Relaxed surfaces of FeRh5Al6 (Immm)

Miller indices refer to the conventional cell with roughly a = 4.2 Å, b = 6.0 Å, c = 12.7 Å. A slab's termination, or an adsorbate's site, needn't be the most stable one. Unless it was free, the lattice is the bulk crystal's, which may come from another functional.

A (001) slab with Al10FeRh beyond the crystal's formula (28 Al, 4 Fe and 16 Rh atoms), relaxed in r2SCAN:
48
Lattice="7.2414 0 0 2.4182 6.8254 0 0 0 24.8296" pbc="T T F"
Al 0 0 6.835
Al 4.83 3.413 6.835
Al 4.734 0.787 7.227
Rh 2.415 1.706 7.194
Al 7.337 2.626 7.227
Al 2.323 4.199 7.227
Rh 7.245 5.119 7.194
Al 4.926 6.039 7.227
Rh 6.036 1.706 9.233
Rh 3.624 5.119 9.233
Fe 3.621 0 9.299
Al 1.258 0.889 9.267
Al 3.572 2.524 9.267
Fe 1.209 3.413 9.299
Al 6.087 4.301 9.267
Al 8.402 5.937 9.267
Al 4.813 0.842 11.324
Al 7.258 2.57 11.324
Al 2.401 4.255 11.324
Al 4.847 5.983 11.324
Rh 0 0 11.359
Rh 2.415 1.706 11.398
Rh 4.83 3.413 11.359
Rh 7.245 5.119 11.398
Rh 6.036 1.706 13.432
Rh 3.624 5.119 13.432
Rh 3.621 0 13.47
Al 1.192 0.842 13.505
Al 3.638 2.57 13.505
Rh 1.209 3.413 13.47
Al 6.022 4.255 13.505
Al 8.468 5.983 13.505
Fe 0 0 15.53
Fe 4.83 3.413 15.53
Al 4.878 0.889 15.563
Rh 2.415 1.706 15.597
Al 7.193 2.524 15.563
Al 2.467 4.301 15.563
Rh 7.245 5.119 15.597
Al 4.781 5.937 15.563
Al 1.113 0.787 17.603
Rh 6.036 1.706 17.635
Al 3.716 2.626 17.603
Al 5.943 4.199 17.603
Rh 3.624 5.119 17.635
Al 8.546 6.039 17.603
Al 3.621 0 17.995
Al 1.209 3.413 17.995

A (001) slab with Al8FeRh3 beyond the crystal's formula (26 Al, 4 Fe and 18 Rh atoms), relaxed in r2SCAN:
48
Lattice="7.2414 0 0 2.4182 6.8254 0 0 0 24.8296" pbc="T T F"
Al 4.83 3.413 7
Al 4.85 0.655 7.143
Al 7.422 2.472 7.144
Al 2.237 4.353 7.144
Al 4.81 6.171 7.143
Rh 2.657 1.878 7.193
Rh 7.003 4.947 7.193
Rh 0 0 7.287
Al 1.265 0.894 9.232
Al 8.395 5.931 9.232
Fe 3.621 0 9.283
Rh 6.008 1.747 9.251
Al 3.577 2.527 9.328
Fe 1.209 3.413 9.287
Al 6.083 4.298 9.328
Rh 3.651 5.079 9.251
Rh 0 0 11.348
Al 4.817 0.841 11.314
Al 7.266 2.571 11.318
Al 2.394 4.254 11.318
Al 4.843 5.985 11.314
Rh 2.407 1.698 11.399
Rh 4.83 3.413 11.375
Rh 7.252 5.127 11.399
Rh 6.043 1.714 13.43
Rh 3.616 5.111 13.43
Rh 3.621 0 13.454
Al 1.185 0.841 13.512
Al 3.634 2.572 13.516
Rh 1.209 3.413 13.482
Al 6.026 4.253 13.516
Al 8.475 5.984 13.512
Fe 0 0 15.542
Al 4.874 0.885 15.501
Fe 4.83 3.413 15.546
Al 4.786 5.94 15.501
Rh 2.442 1.666 15.579
Al 7.186 2.518 15.598
Al 2.474 4.307 15.598
Rh 7.218 5.159 15.579
Rh 1.209 3.413 17.543
Rh 5.794 1.534 17.636
Rh 3.866 5.291 17.636
Al 1.028 0.94 17.685
Al 3.6 2.758 17.687
Al 6.059 4.067 17.687
Al 8.632 5.885 17.685
Al 3.621 0 17.829

A (001) slab with Al10Rh6 beyond the crystal's formula (22 Al, 2 Fe and 16 Rh atoms), relaxed in r2SCAN:
40
Lattice="7.2414 0 0 2.4182 6.8254 0 0 0 22.7918" pbc="T T F"
Al 5.014 0.743 7.065
Al 2.415 1.706 7.099
Al 7.057 2.669 7.065
Al 2.375 4.478 7.065
Al 4.873 5.76 7.065
Rh 0.265 0.187 7.253
Rh 4.565 3.225 7.253
Rh 7.245 5.119 7.319
Rh 3.585 0.051 9.263
Rh 6.036 1.706 9.299
Rh 1.245 3.362 9.263
Al 6.012 4.248 9.307
Rh 3.624 5.119 9.299
Al 8.477 5.99 9.307
Al 1.159 0.819 9.422
Al 3.671 2.593 9.422
Al 4.862 0.864 11.396
Rh 2.415 1.706 11.396
Al 7.209 2.548 11.396
Fe 4.853 3.429 11.396
Al 2.439 4.294 11.396
Rh 7.245 5.119 11.396
Al 4.81 5.944 11.396
Fe 9.636 6.809 11.396
Al 1.159 0.819 13.37
Al 3.671 2.593 13.37
Rh 3.585 0.051 13.529
Rh 6.036 1.706 13.493
Rh 1.245 3.362 13.529
Al 6.012 4.248 13.485
Rh 3.624 5.119 13.493
Al 8.477 5.99 13.485
Rh 0.265 0.187 15.538
Rh 4.565 3.225 15.538
Rh 7.245 5.119 15.473
Al 5.014 0.743 15.727
Al 2.415 1.706 15.693
Al 7.057 2.669 15.727
Al 2.375 4.478 15.727
Al 4.873 5.76 15.727

A (001) slab with Al12Rh4 beyond the crystal's formula (24 Al, 2 Fe and 14 Rh atoms), relaxed in r2SCAN:
40
Lattice="7.2414 0 0 2.4182 6.8254 0 0 0 22.7918" pbc="T T F"
Al 2.415 1.706 6.957
Al 7.245 5.119 6.957
Al 4.922 0.919 7.151
Al 7.149 2.493 7.151
Al 2.51 4.332 7.151
Al 4.738 5.906 7.151
Rh 0 0 7.275
Rh 4.83 3.413 7.275
Rh 3.621 0 9.23
Rh 1.209 3.413 9.23
Rh 6.036 1.706 9.326
Rh 3.624 5.119 9.326
Al 1.171 0.827 9.36
Al 3.659 2.585 9.36
Al 6.001 4.24 9.36
Al 8.489 5.998 9.36
Fe 0 0 11.396
Al 4.849 0.868 11.396
Rh 2.415 1.706 11.396
Al 7.222 2.545 11.396
Fe 4.83 3.413 11.396
Al 2.437 4.281 11.396
Rh 7.245 5.119 11.396
Al 4.811 5.957 11.396
Al 1.171 0.827 13.432
Al 3.659 2.585 13.432
Al 6.001 4.24 13.432
Al 8.489 5.998 13.432
Rh 6.036 1.706 13.466
Rh 3.624 5.119 13.466
Rh 3.621 0 13.562
Rh 1.209 3.413 13.562
Rh 0 0 15.517
Rh 4.83 3.413 15.517
Al 4.922 0.919 15.641
Al 7.149 2.493 15.641
Al 2.51 4.332 15.641
Al 4.738 5.906 15.641
Al 2.415 1.706 15.835
Al 7.245 5.119 15.835

A (001) slab with Al12Fe2Rh4 beyond the crystal's formula (24 Al, 4 Fe and 14 Rh atoms), relaxed in r2SCAN:
42
Lattice="7.2414 0 0 2.4182 6.8254 0 0 0 24.7845" pbc="T T F"
Rh 0 0 7.252
Al 4.876 0.488 7.255
Al 7.565 2.392 7.258
Al 2.095 4.433 7.258
Al 4.783 6.338 7.255
Rh 6.002 1.749 9.209
Al 3.561 2.516 9.165
Al 6.098 4.309 9.165
Rh 3.657 5.076 9.209
Fe 3.621 0 9.252
Al 1.236 0.873 9.292
Fe 1.209 3.413 9.256
Al 8.424 5.952 9.292
Al 4.812 0.849 11.311
Al 7.242 2.567 11.298
Rh 4.83 3.413 11.311
Al 2.417 4.259 11.298
Al 4.848 5.976 11.311
Rh 0 0 11.364
Rh 2.419 1.703 11.364
Rh 7.24 5.122 11.364
Rh 6.031 1.71 13.42
Rh 1.209 3.413 13.419
Rh 3.628 5.116 13.42
Rh 3.621 0 13.473
Al 1.208 0.846 13.486
Al 3.638 2.563 13.473
Al 6.021 4.262 13.473
Al 8.451 5.979 13.486
Fe 0 0 15.529
Al 7.215 2.54 15.491
Fe 4.83 3.413 15.531
Al 2.445 4.286 15.491
Al 4.889 0.897 15.619
Rh 2.448 1.664 15.575
Rh 7.211 5.162 15.575
Al 4.77 5.929 15.619
Al 0.887 1.021 17.526
Al 3.574 2.926 17.528
Rh 1.209 3.413 17.532
Al 6.086 3.899 17.528
Al 8.773 5.805 17.526

A (001) slab with Al18Fe2Rh4 beyond the crystal's formula (30 Al, 4 Fe and 14 Rh atoms, net moment 0.2 μB), relaxed in r2SCAN:
48
Lattice="7.2414 0 0 2.4182 6.8254 0 0 0 24.8296" pbc="T T F"
Al 0.113 0.077 6.254
Al 2.53 1.783 6.935
Al 4.843 3.419 6.959
Al 4.931 0.686 7.172
Al 7.283 2.552 7.162
Al 2.296 4.417 7.178
Rh 7.09 5.009 7.165
Al 4.838 6.007 7.163
Fe 3.578 0.061 9.189
Rh 6 1.733 9.221
Fe 1.25 3.351 9.191
Rh 3.638 5.08 9.226
Al 8.392 5.931 9.226
Al 1.191 0.841 9.261
Al 6.104 4.315 9.312
Al 3.594 2.54 9.369
Al 4.797 0.832 11.309
Al 7.258 2.566 11.302
Al 2.392 4.251 11.299
Al 4.845 5.989 11.298
Rh 2.4 1.691 11.403
Rh 4.839 3.419 11.397
Rh 7.243 5.126 11.404
Rh 9.638 6.814 11.35
Rh 6.021 1.691 13.426
Rh 1.218 3.419 13.432
Rh 3.622 5.126 13.426
Al 1.176 0.832 13.52
Al 3.637 2.566 13.528
Al 6.013 4.251 13.53
Al 8.466 5.989 13.532
Rh 6.017 6.814 13.479
Al 7.215 2.54 15.461
Al 2.483 4.315 15.517
Fe 7.199 0.061 15.641
Al 4.812 0.841 15.568
Rh 2.379 1.733 15.609
Fe 4.87 3.351 15.639
Rh 7.258 5.08 15.604
Al 4.771 5.931 15.603
Al 1.311 0.686 17.657
Al 3.662 2.552 17.667
Al 5.917 4.417 17.652
Rh 3.47 5.009 17.665
Al 8.459 6.007 17.666
Al 6.15 1.783 17.895
Al 1.223 3.419 17.871
Al 3.734 0.077 18.575

A (001) slab with Al14Fe3Rh3 beyond the crystal's formula (32 Al, 6 Fe and 18 Rh atoms), relaxed in r2SCAN:
56
Lattice="7.2414 0 0 2.4182 6.8254 0 0 0 26.8769" pbc="T T F"
Al 2.415 1.706 6.817
Al 7.245 5.119 6.817
Fe 0 0 7.028
Fe 4.83 3.413 7.028
Al 4.923 0.92 7.147
Al 7.149 2.493 7.147
Al 2.511 4.333 7.147
Al 4.737 5.905 7.147
Rh 3.621 0 9.198
Al 1.186 0.838 9.207
Al 3.644 2.575 9.207
Rh 1.209 3.413 9.198
Al 6.016 4.251 9.207
Al 8.474 5.987 9.207
Rh 6.036 1.706 9.301
Rh 3.624 5.119 9.301
Rh 2.415 1.706 11.316
Rh 7.245 5.119 11.316
Rh 0 0 11.361
Al 4.801 0.834 11.389
Al 7.271 2.579 11.389
Rh 4.83 3.413 11.361
Al 2.389 4.246 11.389
Al 4.859 5.992 11.389
Fe 3.621 0 13.438
Al 1.253 0.885 13.438
Rh 6.036 1.706 13.438
Al 3.577 2.528 13.438
Fe 1.209 3.413 13.438
Al 6.082 4.298 13.438
Rh 3.624 5.119 13.438
Al 8.407 5.94 13.438
Rh 0 0 15.516
Al 4.801 0.834 15.487
Al 7.271 2.579 15.487
Rh 4.83 3.413 15.516
Al 2.389 4.246 15.487
Al 4.859 5.992 15.487
Rh 2.415 1.706 15.56
Rh 7.245 5.119 15.56
Rh 6.036 1.706 17.576
Rh 3.624 5.119 17.576
Rh 3.621 0 17.679
Al 1.186 0.838 17.67
Al 3.644 2.575 17.67
Rh 1.209 3.413 17.679
Al 6.016 4.251 17.67
Al 8.474 5.987 17.67
Al 4.923 0.92 19.73
Al 7.149 2.493 19.73
Al 2.511 4.333 19.73
Al 4.737 5.905 19.73
Fe 0 0 19.848
Fe 4.83 3.413 19.848
Al 2.415 1.706 20.06
Al 7.245 5.119 20.06

A (001) slab with Al12Fe8Rh4 beyond the crystal's formula (24 Al, 10 Fe and 14 Rh atoms, net moment 19.1 μB), relaxed in r2SCAN:
48
Lattice="7.2414 0 0 2.4182 6.8254 0 0 0 24.8296" pbc="T T F"
Al 4.988 0.896 6.956
Al 4.672 5.93 6.956
Al 7.325 2.554 7.192
Fe 4.83 3.413 7.161
Al 2.334 4.272 7.192
Rh 0 0 7.257
Fe 2.622 1.636 7.255
Fe 7.038 5.19 7.255
Fe 3.621 0 9
Al 1.179 0.899 9.249
Al 8.481 5.927 9.249
Rh 5.97 1.691 9.289
Al 3.586 2.617 9.289
Fe 1.209 3.413 9.271
Al 6.074 4.209 9.289
Rh 3.689 5.134 9.289
Al 4.813 0.84 11.331
Al 7.256 2.564 11.326
Al 2.404 4.262 11.326
Al 4.847 5.986 11.331
Rh 0 0 11.38
Rh 2.416 1.694 11.366
Rh 4.83 3.413 11.393
Rh 7.244 5.132 11.366
Rh 3.621 0 13.44
Al 1.19 0.847 13.505
Rh 6.032 1.725 13.472
Al 3.636 2.572 13.507
Rh 1.209 3.413 13.457
Al 6.024 4.253 13.507
Rh 3.627 5.1 13.472
Al 8.469 5.978 13.505
Fe 0 0 15.539
Al 4.874 0.798 15.536
Rh 2.461 1.711 15.54
Rh 7.198 5.115 15.54
Al 4.785 6.027 15.536
Al 7.264 2.509 15.593
Al 2.396 4.316 15.593
Fe 4.83 3.413 15.837
Fe 3.621 0 17.645
Al 1.112 0.857 17.631
Fe 5.811 1.763 17.591
Rh 1.209 3.413 17.579
Fe 3.849 5.062 17.591
Al 8.548 5.968 17.631
Al 3.462 2.527 17.849
Al 6.198 4.298 17.849

A (001) slab (24 Al, 4 Fe and 20 Rh atoms), relaxed in RPBE:
48
Lattice="7.3473 0 0 2.4602 6.9231 0 0 0 24.9742" pbc="T T F"
Al 4.886 0.856 7.197
Al 7.365 2.605 7.197
Al 2.443 4.318 7.197
Al 4.921 6.067 7.197
Rh 0 0 7.27
Rh 2.452 1.731 7.254
Rh 4.904 3.462 7.27
Rh 7.356 5.192 7.254
Fe 3.674 0 9.33
Al 1.261 0.89 9.296
Rh 6.126 1.731 9.348
Al 3.643 2.571 9.296
Fe 1.23 3.462 9.33
Al 6.165 4.352 9.296
Rh 3.682 5.192 9.348
Al 8.546 6.033 9.296
Rh 0 0 11.431
Al 4.875 0.848 11.383
Rh 2.452 1.731 11.441
Al 7.376 2.614 11.383
Rh 4.904 3.462 11.431
Al 2.431 4.309 11.383
Rh 7.356 5.192 11.441
Al 4.933 6.075 11.383
Rh 3.674 0 13.543
Rh 6.126 1.731 13.533
Rh 1.23 3.462 13.543
Rh 3.682 5.192 13.533
Al 1.201 0.848 13.591
Al 3.703 2.614 13.591
Al 6.105 4.309 13.591
Al 8.606 6.075 13.591
Fe 0 0 15.644
Rh 2.452 1.731 15.626
Fe 4.904 3.462 15.644
Rh 7.356 5.192 15.626
Al 4.935 0.89 15.678
Al 7.316 2.571 15.678
Al 2.491 4.352 15.678
Al 4.873 6.033 15.678
Rh 3.674 0 17.704
Rh 6.126 1.731 17.721
Rh 1.23 3.462 17.704
Rh 3.682 5.192 17.721
Al 1.213 0.856 17.777
Al 3.691 2.605 17.777
Al 6.117 4.318 17.777
Al 8.595 6.067 17.777

A (001) slab with H added as an adsorbate (24 Al, 4 Fe, 1 H and 20 Rh atoms), relaxed in RPBE with the first 32 atoms held:
49
Lattice="2.4602 6.9231 0 -7.3473 0 0 0 0 24.9742" pbc="T T F"
Al -2.461 0.856 5.947
Al 0.017 2.605 5.947
Al -4.904 4.318 5.947
Al -2.426 6.067 5.947
Rh 0 0 6.02
Rh -4.895 1.731 6.004
Rh -2.444 3.462 6.02
Rh 0.008 5.192 6.004
Al -6.086 0.89 8.046
Al -3.705 2.571 8.046
Al -1.182 4.352 8.046
Al 1.199 6.033 8.046
Fe -3.674 0 8.08
Rh -1.222 1.731 8.098
Fe 1.23 3.462 8.08
Rh -3.665 5.192 8.098
Al -2.473 0.848 10.133
Al 0.029 2.614 10.133
Al -4.916 4.309 10.133
Al -2.414 6.075 10.133
Rh 0 0 10.181
Rh -4.895 1.731 10.191
Rh -2.444 3.462 10.181
Rh 0.008 5.192 10.191
Rh -3.674 0 12.293
Al -6.146 0.848 12.341
Rh -1.222 1.731 12.283
Al -3.645 2.614 12.341
Rh 1.23 3.462 12.293
Al -1.242 4.309 12.341
Rh -3.665 5.192 12.283
Al 1.259 6.075 12.341
Fe -7.344 0.002 14.398
Al -2.421 0.886 14.427
Rh -4.897 1.724 14.385
Al -0.034 2.575 14.428
Fe -2.449 3.459 14.39
Al -4.848 4.357 14.434
Rh 0.009 5.198 14.38
Al -2.475 6.026 14.429
Al -6.159 0.883 16.519
Rh -1.239 1.71 16.466
Al -3.659 2.6 16.541
Rh -6.098 3.469 16.451
Al -1.216 4.285 16.506
Rh -3.622 5.201 16.52
Al 1.26 6.063 16.544
Rh -1.234 6.882 16.502
H -2.683 6.434 17.547

A (001) slab with H added as an adsorbate (24 Al, 4 Fe, 1 H and 20 Rh atoms), relaxed in RPBE with the first 32 atoms held:
49
Lattice="2.4602 6.9231 0 -7.3473 0 0 0 0 24.9742" pbc="T T F"
Al -2.461 0.856 5.947
Al 0.017 2.605 5.947
Al -4.904 4.318 5.947
Al -2.426 6.067 5.947
Rh 0 0 6.02
Rh -4.895 1.731 6.004
Rh -2.444 3.462 6.02
Rh 0.008 5.192 6.004
Al -6.086 0.89 8.046
Al -3.705 2.571 8.046
Al -1.182 4.352 8.046
Al 1.199 6.033 8.046
Fe -3.674 0 8.08
Rh -1.222 1.731 8.098
Fe 1.23 3.462 8.08
Rh -3.665 5.192 8.098
Al -2.473 0.848 10.133
Al 0.029 2.614 10.133
Al -4.916 4.309 10.133
Al -2.414 6.075 10.133
Rh 0 0 10.181
Rh -4.895 1.731 10.191
Rh -2.444 3.462 10.181
Rh 0.008 5.192 10.191
Rh -3.674 0 12.293
Al -6.146 0.848 12.341
Rh -1.222 1.731 12.283
Al -3.645 2.614 12.341
Rh 1.23 3.462 12.293
Al -1.242 4.309 12.341
Rh -3.665 5.192 12.283
Al 1.259 6.075 12.341
Fe 0.002 0.01 14.399
Al -2.414 0.884 14.428
Rh -4.897 1.734 14.378
Al -0.039 2.569 14.434
Fe -2.454 3.463 14.4
Al -4.85 4.359 14.433
Rh 0.022 5.172 14.378
Al -2.468 6.032 14.428
Rh -3.683 0.013 16.437
Al -6.142 0.894 16.539
Rh -1.252 1.748 16.476
Al -3.69 2.624 16.544
Rh 1.215 3.498 16.502
Al -1.24 4.328 16.536
Rh -3.67 5.228 16.475
Al 1.241 6.082 16.535
H -5.587 2.818 17.89

A (001) slab with OH added as an adsorbate (24 Al, 4 Fe, 1 H, 1 O and 20 Rh atoms), relaxed in RPBE with the first 32 atoms held:
50
Lattice="2.4602 6.9231 0 -7.3473 0 0 0 0 24.9742" pbc="T T F"
Al -2.461 0.856 5.947
Al 0.017 2.605 5.947
Al -4.904 4.318 5.947
Al -2.426 6.067 5.947
Rh 0 0 6.02
Rh -4.895 1.731 6.004
Rh -2.444 3.462 6.02
Rh 0.008 5.192 6.004
Al -6.086 0.89 8.046
Al -3.705 2.571 8.046
Al -1.182 4.352 8.046
Al 1.199 6.033 8.046
Fe -3.674 0 8.08
Rh -1.222 1.731 8.098
Fe 1.23 3.462 8.08
Rh -3.665 5.192 8.098
Al -2.473 0.848 10.133
Al 0.029 2.614 10.133
Al -4.916 4.309 10.133
Al -2.414 6.075 10.133
Rh 0 0 10.181
Rh -4.895 1.731 10.191
Rh -2.444 3.462 10.181
Rh 0.008 5.192 10.191
Rh -3.674 0 12.293
Al -6.146 0.848 12.341
Rh -1.222 1.731 12.283
Al -3.645 2.614 12.341
Rh 1.23 3.462 12.293
Al -1.242 4.309 12.341
Rh -3.665 5.192 12.283
Al 1.259 6.075 12.341
Fe -0.002 0 14.444
Al -2.413 0.89 14.415
Rh -4.904 1.726 14.38
Al -0.03 2.573 14.416
Fe -2.442 3.458 14.403
Al -4.857 4.352 14.414
Rh 0.016 5.199 14.379
Al -2.475 6.034 14.415
Rh -3.676 0.002 16.438
Rh -1.287 1.823 16.44
Rh 1.23 3.464 16.439
Rh -3.603 5.103 16.437
Al -3.689 2.583 16.539
Al -1.199 4.342 16.541
Al -6.147 0.848 16.567
Al 1.257 6.074 16.567
O -0.042 0.056 17.924
H -0.074 0.103 18.898

A (001) slab with OH added as an adsorbate (24 Al, 4 Fe, 1 H, 1 O and 20 Rh atoms), relaxed in RPBE with the first 32 atoms held:
50
Lattice="2.4602 6.9231 0 -7.3473 0 0 0 0 24.9742" pbc="T T F"
Al -2.461 0.856 5.947
Al 0.017 2.605 5.947
Al -4.904 4.318 5.947
Al -2.426 6.067 5.947
Rh 0 0 6.02
Rh -4.895 1.731 6.004
Rh -2.444 3.462 6.02
Rh 0.008 5.192 6.004
Al -6.086 0.89 8.046
Al -3.705 2.571 8.046
Al -1.182 4.352 8.046
Al 1.199 6.033 8.046
Fe -3.674 0 8.08
Rh -1.222 1.731 8.098
Fe 1.23 3.462 8.08
Rh -3.665 5.192 8.098
Al -2.473 0.848 10.133
Al 0.029 2.614 10.133
Al -4.916 4.309 10.133
Al -2.414 6.075 10.133
Rh 0 0 10.181
Rh -4.895 1.731 10.191
Rh -2.444 3.462 10.181
Rh 0.008 5.192 10.191
Rh -3.674 0 12.293
Al -6.146 0.848 12.341
Rh -1.222 1.731 12.283
Al -3.645 2.614 12.341
Rh 1.23 3.462 12.293
Al -1.242 4.309 12.341
Rh -3.665 5.192 12.283
Al 1.259 6.075 12.341
Fe 0.005 0.017 14.439
Al -2.409 0.91 14.436
Rh -4.914 1.727 14.402
Al -0.034 2.573 14.427
Fe -2.434 3.449 14.391
Al -4.85 4.357 14.406
Rh 0.003 5.204 14.359
Al -2.474 6.04 14.42
Rh -3.67 0.013 16.45
Rh 1.228 3.524 16.415
Rh -3.663 5.179 16.441
Rh -1.237 1.833 16.495
Al -3.658 2.616 16.513
Al -1.24 4.359 16.493
Al 1.233 6.079 16.475
Al -6.102 0.842 16.673
O 0.243 1.042 18.206
H 0.462 1.755 18.831

A (001) slab with OH added as an adsorbate (24 Al, 4 Fe, 1 H, 1 O and 20 Rh atoms), relaxed in RPBE with the first 32 atoms held:
50
Lattice="2.4602 6.9231 0 -7.3473 0 0 0 0 24.9742" pbc="T T F"
Al -2.461 0.856 5.947
Al 0.017 2.605 5.947
Al -4.904 4.318 5.947
Al -2.426 6.067 5.947
Rh 0 0 6.02
Rh -4.895 1.731 6.004
Rh -2.444 3.462 6.02
Rh 0.008 5.192 6.004
Al -6.086 0.89 8.046
Al -3.705 2.571 8.046
Al -1.182 4.352 8.046
Al 1.199 6.033 8.046
Fe -3.674 0 8.08
Rh -1.222 1.731 8.098
Fe 1.23 3.462 8.08
Rh -3.665 5.192 8.098
Al -2.473 0.848 10.133
Al 0.029 2.614 10.133
Al -4.916 4.309 10.133
Al -2.414 6.075 10.133
Rh 0 0 10.181
Rh -4.895 1.731 10.191
Rh -2.444 3.462 10.181
Rh 0.008 5.192 10.191
Rh -3.674 0 12.293
Al -6.146 0.848 12.341
Rh -1.222 1.731 12.283
Al -3.645 2.614 12.341
Rh 1.23 3.462 12.293
Al -1.242 4.309 12.341
Rh -3.665 5.192 12.283
Al 1.259 6.075 12.341
Al -2.415 0.885 14.428
Rh -4.892 1.713 14.373
Al -0.027 2.58 14.408
Fe -2.453 3.468 14.372
Al -4.863 4.354 14.425
Rh 0.014 5.214 14.407
Al -2.476 6.044 14.433
Fe 2.435 6.922 14.433
Rh -1.247 1.808 16.429
Rh 1.217 3.453 16.436
Rh -3.7 0.108 16.488
Al -6.151 0.872 16.516
Al -3.683 2.66 16.493
Al -1.262 4.332 16.453
Rh -3.673 5.215 16.467
Al 1.257 6.03 16.688
O 0.348 6.489 18.212
H 0.048 5.779 18.805

A (001) slab with S added as an adsorbate (24 Al, 4 Fe, 20 Rh and 1 S atoms), relaxed in RPBE with the first 24 atoms held:
49
Lattice="2.4602 6.9231 0 -7.3473 0 0 0 0 24.9742" pbc="T T F"
Al -2.461 0.856 5.947
Al 0.017 2.605 5.947
Al -4.904 4.318 5.947
Al -2.426 6.067 5.947
Rh 0 0 6.02
Rh -4.895 1.731 6.004
Rh -2.444 3.462 6.02
Rh 0.008 5.192 6.004
Al -6.086 0.89 8.046
Al -3.705 2.571 8.046
Al -1.182 4.352 8.046
Al 1.199 6.033 8.046
Fe -3.674 0 8.08
Rh -1.222 1.731 8.098
Fe 1.23 3.462 8.08
Rh -3.665 5.192 8.098
Al -2.473 0.848 10.133
Al 0.029 2.614 10.133
Al -4.916 4.309 10.133
Al -2.414 6.075 10.133
Rh 0 0 10.181
Rh -4.895 1.731 10.191
Rh -2.444 3.462 10.181
Rh 0.008 5.192 10.191
Al -6.147 0.847 12.336
Rh -1.222 1.731 12.287
Al -3.644 2.614 12.336
Rh 1.224 3.47 12.295
Al -1.241 4.31 12.344
Rh -3.665 5.192 12.287
Al 1.258 6.074 12.344
Rh -1.208 6.915 12.295
Fe 0.001 0.001 14.396
Al -2.417 0.89 14.428
Rh -4.895 1.731 14.371
Al -0.027 2.571 14.428
Fe -2.444 3.461 14.396
Al -4.858 4.348 14.428
Rh 0.008 5.192 14.42
Al -2.473 6.037 14.428
Al -6.2 0.81 16.485
Rh -1.222 1.731 16.451
Al -3.591 2.651 16.485
Rh 1.227 3.465 16.488
Al -1.224 4.322 16.527
Rh -3.665 5.192 16.451
Al 1.241 6.062 16.527
Rh -1.211 6.919 16.488
S -4.895 1.731 18.176

A (001) slab with S added as an adsorbate (24 Al, 4 Fe, 20 Rh and 1 S atoms), relaxed in RPBE with the first 24 atoms held:
49
Lattice="2.4602 6.9231 0 -7.3473 0 0 0 0 24.9742" pbc="T T F"
Al -2.461 0.856 5.947
Al 0.017 2.605 5.947
Al -4.904 4.318 5.947
Al -2.426 6.067 5.947
Rh 0 0 6.02
Rh -4.895 1.731 6.004
Rh -2.444 3.462 6.02
Rh 0.008 5.192 6.004
Al -6.086 0.89 8.046
Al -3.705 2.571 8.046
Al -1.182 4.352 8.046
Al 1.199 6.033 8.046
Fe -3.674 0 8.08
Rh -1.222 1.731 8.098
Fe 1.23 3.462 8.08
Rh -3.665 5.192 8.098
Al -2.473 0.848 10.133
Al 0.029 2.614 10.133
Al -4.916 4.309 10.133
Al -2.414 6.075 10.133
Rh 0 0 10.181
Rh -4.895 1.731 10.191
Rh -2.444 3.462 10.181
Rh 0.008 5.192 10.191
Rh -3.673 0 12.297
Al -6.147 0.847 12.341
Rh -1.223 1.733 12.284
Al -3.643 2.614 12.343
Rh 1.23 3.461 12.297
Al -1.244 4.308 12.343
Rh -3.663 5.189 12.283
Al 1.261 6.076 12.341
Al -2.407 0.896 14.432
Rh -4.894 1.731 14.381
Al -0.039 2.568 14.432
Fe -2.444 3.461 14.425
Al -4.848 4.354 14.431
Rh 0.007 5.191 14.381
Al -2.48 6.026 14.431
Fe -4.886 6.922 14.396
Rh -3.674 0 16.434
Rh 1.23 3.462 16.434
Al -6.085 0.891 16.509
Rh -1.226 1.736 16.501
Al -3.645 2.614 16.519
Al -1.243 4.31 16.519
Rh -3.662 5.188 16.499
Al 1.197 6.032 16.508
S -0.005 0.006 18.242
